Relaxed structures: amorphous SiO2/HfO2 with an oxide layer of 75% Ga and 25% Ce

Each slab has the added oxide between SiO2 below and HfO2 above. Learned potentials melted, quenched and relaxed it. DFT then relaxed only its middle, for up to 12 steps.

A slab (Ce2Ga6Hf24O109Si24), relaxed in r2SCAN:
165
Lattice="10.5 0 0 0 10.5 0 0 0 29" pbc="T T F"
O 4.05 3.231 5.327
O 6.595 4.036 5.399
O 1.349 4.02 5.579
O 7.47 6.649 5.59
O 6.12 1.372 5.736
O 5.039 7.69 5.745
O 3.249 5.728 5.809
Si 5.555 2.891 5.911
O 6.96 9.418 5.946
O 9.084 4.483 5.998
Si 2.902 4.169 6.059
Si 7.578 5.099 6.163
Si 6.583 7.89 6.226
O 8.576 0.774 6.418
Si 0.034 3.964 6.563
Si 3.808 7.034 6.573
Si 7.029 0.372 6.672
O 2.605 8.134 6.683
O 0.534 10.145 6.915
O 0.008 2.388 6.951
Si 9.966 0.881 7.228
O 5.448 2.96 7.518
Si 1.488 8.949 7.569
O 2.979 3.756 7.65
O 6.995 5.216 7.699
O 0.316 5.029 7.755
O 4.504 6.445 7.947
O 6.71 7.757 7.85
O 0.514 7.755 8.125
O 6.599 0.377 8.297
Si 6.077 6.374 8.417
Si 4.164 3.02 8.475
O 2.411 9.719 8.655
O 9.461 0.794 8.757
Si 0.559 6.25 8.766
O 3.743 1.508 8.883
O 9.578 6.17 9.545
Si 3.368 0.12 9.59
Si 6.275 0.039 9.816
O 1.721 6.039 9.854
O 4.78 9.896 9.895
O 4.557 3.689 9.963
O 6.149 6.394 9.997
O 8.478 3.67 10.115
Si 9.99 0.882 10.299
O 6.415 1.596 10.296
O 0.627 2.028 10.441
Si 9.067 5.108 10.662
O 7.228 9.62 10.685
O 10.494 9.901 10.742
Si 7.645 2.471 10.894
O 2.696 0.462 11.017
O 8.789 1.395 11.309
Si 1.253 6.029 11.445
Si 5.169 3.664 11.529
O 10.479 4.936 11.502
Si 6.412 6.216 11.589
O 7.958 5.705 11.653
O 0.91 7.567 11.811
Ce 1.799 3.019 11.908
O 6.708 3.238 11.964
O 5.234 5.196 12.05
Si 0.01 8.926 12.058
O 2.315 5.174 12.273
O 4.17 2.721 12.4
Ga 7.349 8.971 12.357
O 9.079 8.558 12.546
O 6.323 7.478 12.554
Ga 2.649 10.168 12.603
O 0.9 9.788 13.162
O 3.854 9.061 13.321
O 0.743 3.17 13.604
O 2.587 1.094 13.827
O 6.845 9.533 14.103
Ga 4.097 2.204 14.248
O 9.417 0.375 14.901
O 3.608 3.804 14.929
O 8.76 7.58 15.043
Hf 0.867 0.45 15.068
O 5.113 0.897 15.068
Ga 6.999 7.877 15.11
Ce 4.269 9.43 15.238
O 7.372 2.441 15.316
Hf 1.26 4.14 15.3
O 10.232 5.449 15.397
O 5.231 7.309 15.385
Hf 7.594 0.511 15.472
O 6.391 4.854 15.61
O 2.045 9.487 15.808
O 1.461 2.177 15.888
Hf 4.518 5.441 15.927
O 2.405 5.713 15.938
Si 9.574 6.723 16.144
Si 7.05 3.612 16.384
O 6.867 9.207 16.585
O 0.302 7.377 17.151
O 0.373 0.364 17.358
O 5.868 3.061 17.441
O 8.309 3.837 17.368
O 0.532 4.017 17.433
O 8.489 6.654 17.369
O 8.058 0.769 17.496
O 2.933 3.766 17.654
O 2.817 7.525 17.707
O 2.944 0.453 17.85
Hf 1.608 2.158 17.939
O 4.755 5.574 17.931
Hf 1.747 5.671 17.896
Hf 1.678 9.241 17.89
Si 6.695 9.207 18.223
Ga 6.666 1.734 18.52
O 5.731 10.492 18.514
O 5.872 7.915 18.636
Hf 9.49 0.443 18.962
Hf 9.381 4.01 19.002
Hf 9.4 7.248 19.048
Hf 4.302 3.793 19.075
O 0.043 2.171 19.208
Hf 4.133 7.299 19.168
O 0.087 9.115 19.191
O 0.21 5.731 19.253
O 8.007 9.185 19.25
Ga 4.08 0.585 19.354
O 2.801 2.249 19.645
O 8.101 2.157 19.617
O 2.953 5.591 19.623
O 3.072 9.13 19.591
O 5.252 2.119 19.656
O 8.198 5.61 19.675
O 4.05 0.4 21.25
O 9.299 0.401 21.243
O 9.297 3.898 21.245
O 4.045 7.394 21.244
O 9.294 7.396 21.238
O 4.047 3.896 21.25
O 1.52 0.399 21.444
O 6.767 0.396 21.44
O 1.517 3.897 21.444
O 6.766 3.895 21.443
O 1.514 7.397 21.433
O 6.765 7.396 21.433
Hf 2.634 2.149 21.734
Hf 7.883 2.146 21.727
Hf 2.631 5.649 21.728
Hf 7.881 5.646 21.722
Hf 2.631 9.146 21.726
Hf 7.881 9.146 21.72
Hf 0.044 0.396 22.831
Hf 5.295 0.394 22.835
Hf 0.042 3.897 22.833
Hf 5.295 3.895 22.835
Hf 0.042 7.396 22.825
Hf 5.294 7.394 22.828
O 3.997 2.149 23.214
O 9.245 2.149 23.205
O 3.995 5.649 23.205
O 6.439 5.647 23.25
O 9.244 5.652 23.201
O 3.997 9.145 23.2
O 9.246 9.147 23.195
O 1.188 2.147 23.258
O 6.44 2.143 23.254
O 1.187 5.649 23.252
O 1.189 9.144 23.25
O 6.44 9.142 23.25

A slab (Ce2Ga6Hf24O109Si24), relaxed in r2SCAN:
165
Lattice="10.5 0 0 0 10.5 0 0 0 29" pbc="T T F"
O 5.556 5.339 5.406
O 2.915 6.08 5.433
O 3.831 10.454 5.445
O 4.749 7.971 5.527
O 6.627 9.704 5.549
O 1.243 9.675 5.68
Si 4.431 6.442 5.911
O 9.223 9.119 5.948
O 7.293 3.114 5.958
Si 5.069 9.499 5.985
O 1.045 4.351 6.067
O 0.517 7.113 6.065
Si 2.395 0.167 6.244
O 1.891 1.73 6.298
Si 1.555 5.878 6.322
O 9.864 2.401 6.37
Si 6.113 4.17 6.404
Si 0.204 8.68 6.457
Si 7.862 9.688 6.626
Si 0.844 2.901 6.803
Si 8.362 2.306 6.936
O 4.822 3.277 6.877
O 8.015 0.734 7.115
O 4.457 6.346 7.526
O 5.171 9.845 7.584
O 6.718 4.893 7.743
O 2.683 10.059 7.73
O 7.599 8.615 7.841
O 1.917 5.953 7.904
O 0.293 8.938 8.064
O 8.348 3.036 8.406
O 0.941 3.118 8.416
Si 4.509 2.993 8.456
Si 3.371 5.82 8.588
Si 4.021 10.445 8.566
O 3.85 1.557 8.655
Si 7.117 3.914 8.987
O 3.652 4.265 9.006
O 5.875 2.947 9.317
Si 7.743 8.964 9.429
O 7.238 0.028 9.736
Si 0.268 8.999 9.653
O 3.657 6.756 9.857
O 1.395 7.891 9.947
O 3.805 9.485 9.864
O 9.229 8.695 9.996
Si 0.915 3.149 10.095
Si 2.943 8.128 10.281
O 7.718 4.384 10.43
O 6.937 7.987 10.437
O 9.882 2.738 10.531
O 0.676 10.289 10.505
O 1.906 2.062 10.793
O 1.111 4.491 11.032
Si 6.996 0.641 11.232
Si 8.623 3.347 11.325
O 5.43 0.942 11.572
O 7.806 1.973 11.7
O 2.892 8.223 11.865
Si 7.11 8.357 12.022
O 7.487 9.936 12.194
Ce 1.388 0.652 12.313
O 5.596 8.113 12.506
O 9.071 4.059 12.747
Ga 0.756 4.152 12.821
O 8.236 7.606 12.898
Si 4.093 8.432 12.89
Si 4.842 0.87 13.096
O 3.873 10.044 13.183
O 0.566 2.369 13.346
O 10.088 0.022 13.414
O 4 2.117 13.645
O 3.717 7.389 14.038
O 6.026 0.678 14.181
O 1.283 5.131 14.209
Ce 9.081 1.49 14.448
Ga 8.099 4.426 14.41
O 6.77 3.214 14.465
Si 8.129 7.516 14.547
O 7.6 6.045 14.821
O 1.784 8.97 14.847
O 7.021 8.588 14.985
Si 2.989 8.01 15.329
Hf 5.126 2.611 15.358
O 9.435 7.852 15.493
O 9.163 3.621 15.709
Ga 2.241 5.052 15.712
Ga 0.213 9.204 15.693
O 3.846 4.048 15.885
Hf 6.109 10.027 15.907
O 10.157 0.425 16.023
O 4.217 8.742 16.099
O 7.606 0.882 16.276
O 4.581 0.861 16.355
O 2.653 6.803 16.354
O 5.577 2.872 17.505
O 1.916 4.458 17.463
O 0.529 8.728 17.466
Ga 9.033 0.74 17.593
O 10.464 5.898 17.65
O 7.932 5.958 17.562
Hf 9.276 4.28 17.659
O 5.832 9.26 17.792
O 10.027 2.342 17.928
O 4.953 5.896 17.88
Hf 9.26 7.529 17.943
O 8.581 9.437 17.937
Hf 4.173 7.818 18.005
Ga 4.09 0.671 18.121
Hf 3.907 4.026 18.086
O 2.952 2.084 18.319
O 3.145 9.667 18.477
O 7.8 4 19.054
Hf 6.593 5.875 19.14
O 2.567 7.349 19.144
O 7.874 0.91 19.175
Hf 6.564 2.44 19.236
Hf 1.182 2.495 19.193
Hf 1.359 5.724 19.184
Hf 1.36 9.17 19.204
Hf 7.021 9.441 19.328
O 7.841 7.566 19.462
O 0.56 0.551 19.586
O 5.281 0.718 19.598
O 10.469 4.175 19.638
O 5.303 4.12 19.73
O 2.61 4.212 19.711
O 0.016 7.578 19.687
O 5.345 7.67 19.698
O 1.209 2.374 21.336
O 6.459 2.375 21.334
O 1.21 5.875 21.338
O 6.46 5.876 21.335
O 1.213 9.369 21.34
O 6.461 9.372 21.336
O 3.933 2.383 21.529
O 9.182 2.373 21.528
O 3.931 5.885 21.531
O 9.183 5.878 21.532
O 3.933 9.38 21.531
O 9.184 9.374 21.531
Hf 5.048 0.63 21.817
Hf 10.298 0.625 21.818
Hf 5.047 4.133 21.817
Hf 10.298 4.126 21.818
Hf 5.05 7.632 21.82
Hf 10.302 7.626 21.823
Hf 2.462 2.381 22.919
Hf 7.71 2.374 22.918
Hf 2.462 5.881 22.923
Hf 7.713 5.875 22.92
Hf 2.465 9.379 22.924
Hf 7.713 9.374 22.92
O 1.167 0.631 23.293
O 3.608 0.632 23.342
O 6.415 0.629 23.292
O 8.858 0.625 23.342
O 1.166 4.131 23.293
O 3.609 4.132 23.344
O 6.416 4.129 23.292
O 8.857 4.123 23.341
O 1.171 7.625 23.299
O 6.421 7.626 23.294
O 8.862 7.626 23.348
O 3.614 7.633 23.35

A slab (Ce2Ga6Hf24O109Si24), relaxed in r2SCAN:
165
Lattice="10.5 0 0 0 10.5 0 0 0 28" pbc="T T F"
O 7.792 6.409 5.063
O 9.318 0.576 5.176
O 6.5 4.325 5.215
O 5.131 6.697 5.171
O 0.735 9.336 5.2
O 4.4 3.028 5.253
O 9.634 3.344 5.346
O 1.735 3.892 5.438
O 7.236 1.981 5.501
O 2.828 7.731 5.46
Si 6.416 5.857 5.637
O 10.344 5.91 5.554
Si 8.843 1.992 5.836
Si 5.953 2.95 5.817
O 9.013 8.357 5.816
Si 9.833 9.723 5.912
Si 0.259 4.372 5.957
Si 9.035 6.769 6.018
Si 2.049 9.017 6.057
Si 3.193 3.701 6.166
O 2.794 10.474 6.165
Si 3.943 6.858 6.273
O 3.531 5.275 6.647
O 3.059 2.506 7.288
O 6.294 5.914 7.266
O 9.304 1.963 7.405
O 5.747 2.725 7.406
Si 2.815 0.906 7.518
O 4.352 7.884 7.509
O 1.593 8.544 7.54
O 9.842 10.011 7.512
O 0.318 4.396 7.584
O 8.743 6.346 7.591
Si 10.226 0.905 8.239
O 1.346 0.961 8.208
O 3.918 0.04 8.403
Si 7.461 5.685 8.368
O 7.516 4.09 8.685
Si 4.153 8.95 8.82
Si 6.204 3.156 8.876
O 1.503 6.304 8.864
Si 1.523 7.901 9.009
Si 0.795 4.863 9.057
O 9.697 0.596 9.721
O 7.183 6.525 9.702
O 2.91 8.357 9.702
O 6.109 1.784 9.775
O 1.773 3.769 9.762
O 0.298 8.564 9.797
O 5.192 3.948 9.934
O 5.29 9.058 9.968
O 10.037 5.082 10.069
O 8.294 8.91 10.272
Si 9.736 9.605 10.399
Si 5.11 2.57 10.864
Si 7.702 7.513 10.866
O 3.54 2.195 11.022
Si 2.078 2.969 11.161
O 0.82 1.945 11.426
Si 10.114 5.806 11.532
Si 5.544 9.156 11.591
O 1.002 6.592 11.701
O 8.89 6.836 11.698
O 6.502 7.876 11.871
O 10.195 10.018 11.917
O 6.425 10.489 11.92
O 8.661 1.652 12.128
O 6.035 2.545 12.222
Si 10.218 1.119 12.305
O 2.153 3.941 12.436
Si 7.098 1.314 12.584
O 4.246 9.042 12.577
O 9.82 4.68 12.69
Ce 2.465 7.189 13.176
O 7.056 5.573 13.535
O 4.129 6.096 13.671
O 0.295 1.187 13.841
Ga 8.452 4.649 13.934
O 4.011 1.05 14.012
O 7.208 1.126 14.169
Ga 5.479 5.135 14.201
Ce 0.988 3.934 14.295
Ga 4.213 9.816 14.349
O 1.319 6.055 14.373
O 2.296 9.154 14.758
Ga 0.58 10.171 14.87
Ga 7.569 10.073 14.989
Ga 4.251 2.365 15.134
O 5.634 3.612 15.139
O 9.36 3.744 15.139
O 5.876 9.193 15.054
O 9.343 9.38 15.051
O 2.71 3.397 15.317
O 0.743 10.251 16.718
O 7.585 10.218 16.849
O 0.723 4.887 16.896
O 7.614 4.946 16.913
O 4.092 10.119 16.854
O 4.303 2.262 16.997
O 0.629 2.435 16.997
O 4.123 7.62 16.957
O 0.62 7.736 17
O 7.654 7.73 16.991
O 7.66 2.436 17.084
O 4.163 4.815 17.101
Hf 2.42 8.9 17.221
Hf 5.823 8.905 17.219
Hf 9.382 8.892 17.221
Hf 9.371 3.703 17.267
Hf 2.394 3.744 17.397
Hf 5.975 3.735 17.358
Hf 4.149 0.939 18.515
Hf 0.645 1.065 18.459
Hf 7.641 1.052 18.501
Hf 0.646 6.302 18.467
Hf 4.159 6.278 18.512
Hf 7.653 6.313 18.472
O 9.43 10.386 18.585
O 9.411 5.164 18.685
O 2.351 10.357 18.675
O 5.889 10.358 18.68
O 2.366 5.187 18.823
O 5.946 5.162 18.81
O 2.438 2.387 18.93
O 2.408 7.692 18.907
O 5.878 7.668 18.909
O 9.395 7.673 18.927
O 5.897 2.398 18.971
O 9.416 2.402 18.951
O 0.653 1.268 20.62
O 4.15 1.269 20.62
O 7.651 1.269 20.622
O 0.653 6.519 20.612
O 4.154 6.52 20.612
O 7.655 6.52 20.614
O 0.653 3.795 20.81
O 4.15 3.794 20.807
O 7.652 3.796 20.81
O 0.653 9.046 20.81
O 4.158 9.048 20.809
O 7.656 9.049 20.806
Hf 2.401 2.677 21.102
Hf 5.901 2.68 21.099
Hf 9.401 2.68 21.101
Hf 2.405 7.932 21.093
Hf 5.906 7.932 21.093
Hf 9.403 7.931 21.096
Hf 0.653 0.015 22.204
Hf 4.155 0.015 22.203
Hf 7.655 0.015 22.203
Hf 0.654 5.267 22.197
Hf 4.152 5.268 22.195
Hf 7.653 5.268 22.197
O 2.401 1.308 22.578
O 5.898 1.312 22.576
O 9.405 1.31 22.576
O 2.403 4.118 22.627
O 5.901 4.122 22.621
O 9.402 4.12 22.625
O 2.402 6.56 22.565
O 5.903 6.563 22.567
O 9.406 6.561 22.569
O 2.406 9.366 22.623
O 5.908 9.368 22.625
O 9.401 9.367 22.628

A slab (Ce2Ga6Hf24O109Si24), relaxed in r2SCAN:
165
Lattice="10.5 0 0 0 10.5 0 0 0 29" pbc="T T F"
O 3.676 7.601 5.304
O 3.082 10.198 5.437
O 5.307 5.463 5.519
O 2.122 2.226 5.6
O 2.661 4.949 5.594
O 0.123 4.007 5.795
O 5.762 9.239 5.81
Si 3.829 6.07 5.901
O 0.396 0.261 6.028
O 7.292 7.121 6.044
Si 4.127 9.036 5.983
O 7.866 4.524 6.053
O 8.358 9.813 6.107
Si 1.979 0.696 6.176
O 8.884 2.026 6.153
Si 1.704 3.715 6.157
Si 6.698 5.622 6.4
Si 9.169 3.607 6.478
Si 7.172 8.71 6.476
Si 9.377 0.523 6.606
O 3.804 6.419 7.484
O 4.008 9.13 7.599
O 2.336 0.606 7.771
O 1.901 3.538 7.759
O 6.119 5.39 7.951
O 9.402 3.874 8.063
O 7.287 8.563 8.11
O 9.405 0.626 8.233
O 8.967 6.445 8.347
Si 3.455 10.267 8.595
Si 4.685 5.792 8.675
Si 9.754 5.168 8.968
O 0.86 5.498 9.02
Si 8.414 7.812 9.021
O 4.608 0.813 9.117
Si 2.022 4.361 9.117
O 3.568 4.771 9.318
O 9.548 8.89 9.436
Si 9.74 10.485 9.671
O 5.118 6.664 9.941
O 2.903 9.423 9.859
O 0.743 0.195 10.148
O 1.568 3.423 10.351
O 9.159 4.777 10.374
O 7.801 7.389 10.456
Si 4.443 1.273 10.704
O 4.629 2.875 10.84
O 8.918 0.763 10.858
Si 2.014 10.2 10.988
O 2.916 1.042 11.211
Si 4.75 6.634 11.525
O 3.316 7.266 11.691
O 5.333 0.628 11.943
Si 1.211 3.353 11.906
Si 9.084 4.543 11.947
Si 7.569 7.196 12.039
O 4.739 5.122 12.144
Si 9.319 1.597 12.206
O 8.539 3.037 12.229
Si 4.283 3.621 12.232
O 0.449 1.97 12.301
O 5.973 7.356 12.295
O 0.181 4.517 12.407
O 1.697 9.443 12.351
O 8.077 5.68 12.47
O 2.658 3.497 12.707
Ga 2.142 7.775 12.918
O 8.332 8.259 12.968
O 5.066 2.807 13.412
O 0.568 7.003 13.357
O 8.961 0.778 13.531
Si 5.077 1.147 13.492
O 3.615 0.781 14.121
Ga 9.577 7.755 14.141
O 2.761 6.763 14.439
O 6.147 0.596 14.577
O 9.397 5.992 14.807
Ga 0.934 5.848 14.887
Ce 2.367 2.28 15.025
O 5.223 6.212 15.196
O 1.099 4.044 15.372
O 10.077 9.019 15.416
Ce 8.907 0.365 15.586
Si 3.885 7.024 15.577
O 4.216 8.647 15.722
Ga 5.665 9.772 15.747
O 0.269 1.616 15.822
Ga 5.484 4.599 15.904
O 4.007 3.493 15.953
O 7.275 4.199 16.072
O 7.346 9.17 16.071
Ga 8.564 5.533 16.283
O 0.833 6.838 16.415
O 3.297 6.743 17.068
O 2.33 1.863 17.327
Hf 0.337 2.996 17.367
O 8.739 7.052 17.444
Hf 0.262 8.351 17.375
O 8.79 1.934 17.466
O 5.371 10.045 17.632
O 9.316 4.497 17.689
O 5.615 2.201 17.805
O 5.484 4.706 17.839
O 1.991 9.444 17.765
O 9.18 9.766 17.811
O 5.681 7.51 17.897
O 1.931 4.293 17.966
Hf 3.87 8.525 18.032
Hf 3.762 3.286 18.088
Hf 7.297 3.266 18.114
Hf 7.388 8.525 18.093
O 0.361 1.867 19.043
O 0.393 7.141 19.064
Hf 2.022 0.541 19.189
Hf 9.129 0.696 19.282
Hf 5.541 0.783 19.289
Hf 2.018 5.813 19.279
Hf 9.179 5.925 19.317
Hf 5.547 6.08 19.342
O 3.72 1.817 19.49
O 3.704 7.132 19.526
O 7.374 1.85 19.585
O 7.441 7.1 19.614
O 3.823 4.601 19.741
O 7.394 4.585 19.662
O 3.825 9.829 19.696
O 7.271 9.852 19.655
O 0.326 9.977 19.806
O 0.287 4.726 19.859
O 2.07 0.511 21.4
O 5.57 0.514 21.395
O 9.061 0.513 21.397
O 2.072 5.762 21.405
O 5.574 5.765 21.406
O 9.063 5.763 21.408
O 2.074 3.234 21.593
O 5.571 3.236 21.599
O 9.069 3.237 21.596
O 2.073 8.483 21.596
O 5.576 8.483 21.599
O 9.072 8.483 21.596
Hf 3.823 4.35 21.887
Hf 0.323 4.35 21.885
Hf 7.32 4.353 21.89
Hf 0.322 9.598 21.881
Hf 3.825 9.597 21.88
Hf 7.322 9.599 21.88
Hf 2.072 1.761 22.983
Hf 5.571 1.759 22.983
Hf 9.069 1.762 22.982
Hf 2.073 7.013 22.988
Hf 5.574 7.012 22.993
Hf 9.072 7.014 22.992
O 0.315 0.466 23.353
O 3.824 0.463 23.353
O 7.317 0.466 23.354
O 0.323 2.906 23.405
O 3.82 2.906 23.412
O 7.32 2.908 23.413
O 0.323 5.716 23.36
O 3.823 5.716 23.362
O 7.32 5.716 23.37
O 0.323 8.159 23.411
O 3.823 8.158 23.41
O 7.325 8.161 23.415

A slab (Ce2Ga6Hf24O109Si24), relaxed in r2SCAN:
165
Lattice="10.5 0 0 0 10.5 0 0 0 29" pbc="T T F"
O 2.317 4.683 5.314
O 4.77 3.497 5.507
O 10.159 4.002 5.476
O 4.715 6.122 5.584
O 7.372 3.883 5.866
Si 3.841 4.795 5.906
O 1.594 2.268 6.087
Si 1.159 3.825 6.102
O 6.919 7.622 6.118
O 6.469 1.469 6.339
Si 6.066 3.047 6.39
Si 8.874 3.632 6.428
O 2.811 0.039 6.46
O 8.157 9.908 6.46
Si 5.41 7.195 6.594
O 8.982 2.022 6.721
O 4.389 8.449 6.662
O 9.612 7.793 6.874
Si 7.846 0.887 7.017
Si 8.081 8.376 7.002
Si 2.26 1.358 7.236
Si 3.17 9.232 7.353
O 3.602 4.779 7.505
O 1.856 8.238 7.52
O 1.033 4.197 7.689
O 8.996 4.578 7.75
O 3.384 2.216 8.048
O 5.712 3.369 7.962
Si 0.318 7.854 7.995
O 5.585 6.609 8.109
O 1.217 0.791 8.339
Si 4.162 3.597 8.447
O 7.768 0.681 8.602
Si 10.361 4.846 8.603
O 7.567 8.204 8.561
O 3.718 9.927 8.729
O 0.245 6.421 8.769
O 10.392 9.069 8.971
Si 6.387 7.399 9.267
Si 0.563 0.007 9.569
O 3.879 3.803 9.988
O 10.399 4.014 9.975
Si 7.502 1.209 10.093
O 5.62 8.532 10.194
O 5.909 1.347 10.271
O 8.184 2.656 10.283
Si 3.258 9.507 10.281
O 10.325 1.249 10.386
O 1.722 9.975 10.54
O 6.777 6.527 10.615
O 3.194 7.903 10.658
Si 9.736 2.76 10.756
O 8.048 0.25 11.319
O 4.021 10.486 11.335
Si 5.069 1.145 11.624
Si 3.516 3.792 11.556
Si 6.103 7.711 11.565
O 3.467 5.37 11.844
Si 3.39 6.981 12.011
O 4.695 2.684 12.116
O 2.196 3.081 12.13
O 9.694 3.252 12.293
O 7.111 8.617 12.377
O 4.903 7.324 12.538
Si 7.383 10.161 12.688
O 6.065 0.677 12.858
O 2.281 7.353 13.062
Ga 2.192 2.082 13.638
O 10.433 9.408 13.83
O 3.216 0.613 13.903
O 0.386 1.748 13.934
Si 9.82 3.06 13.898
O 7.282 4.696 14.017
Ga 1.416 8.445 14.14
O 8.082 10.117 14.133
Ce 6.097 2.973 14.264
O 4.367 3.949 14.425
O 8.547 2.219 14.508
Ga 9.659 0.524 14.617
O 7.615 7.321 14.722
O 10.443 4.207 14.81
Si 7.299 5.821 15.206
O 0.321 7.215 15.18
Hf 9.21 8.337 15.306
O 2.434 2.485 15.512
O 2.649 9.028 15.469
Hf 3.277 0.655 15.877
Ga 3.287 4.089 15.942
O 5.15 1.773 15.98
O 2.432 5.7 16.011
O 5.874 5.663 15.958
O 9.864 10.14 16.249
O 8.498 5.469 16.273
Ga 2.826 7.43 16.362
Ce 0.057 5.342 16.719
O 9.406 7.893 17.329
O 1.799 0.617 17.542
O 4.298 3.945 17.526
O 4.272 0.019 17.593
O 4.264 7.501 17.561
O 1.666 3.747 17.72
O 1.6 7.718 17.775
O 6.815 0.306 17.863
Hf 5.703 2.115 17.932
O 6.799 3.831 17.866
O 6.784 7.446 17.87
O 9.635 3.299 17.977
Hf 5.69 5.645 17.954
Hf 0.261 9.39 18.018
Ga 0.629 2.198 18.186
Hf 5.602 9.078 18.25
O 9.98 0.791 18.67
O 9.46 5.703 19.002
Hf 2.965 3.992 19.241
Hf 8.299 4.027 19.238
Hf 8.374 7.352 19.152
Hf 3.035 0.367 19.29
O 4.273 2.09 19.317
Hf 2.922 7.354 19.328
Hf 8.209 0.295 19.365
O 4.221 5.699 19.368
O 9.444 9.058 19.518
O 7.244 2.127 19.716
O 6.982 5.658 19.704
O 4.212 9.089 19.668
O 1.664 9.308 19.713
O 1.735 2.137 19.771
O 1.786 5.66 19.786
O 6.941 9.137 19.8
O 2.912 0.406 21.409
O 8.163 0.399 21.417
O 2.91 3.907 21.414
O 8.161 3.904 21.417
O 2.905 7.415 21.412
O 8.157 7.403 21.416
O 0.386 0.406 21.604
O 5.637 0.405 21.61
O 0.384 3.907 21.605
O 5.637 3.906 21.611
O 0.381 7.408 21.605
O 5.632 7.406 21.608
Hf 1.502 2.157 21.895
Hf 6.752 2.155 21.903
Hf 1.498 5.659 21.896
Hf 6.749 5.657 21.902
Hf 1.501 9.157 21.893
Hf 6.75 9.155 21.901
Hf 4.165 0.404 22.995
Hf 9.42 0.403 22.997
Hf 4.165 3.905 22.998
Hf 9.417 3.904 22.998
Hf 4.162 7.407 22.996
Hf 9.415 7.405 22.998
O 0.066 2.154 23.418
O 2.873 2.158 23.366
O 5.314 2.155 23.424
O 8.126 2.157 23.372
O 0.064 5.656 23.421
O 2.87 5.661 23.367
O 5.31 5.656 23.424
O 8.123 5.657 23.371
O 0.065 9.156 23.421
O 2.872 9.162 23.367
O 5.313 9.153 23.423
O 8.123 9.155 23.374
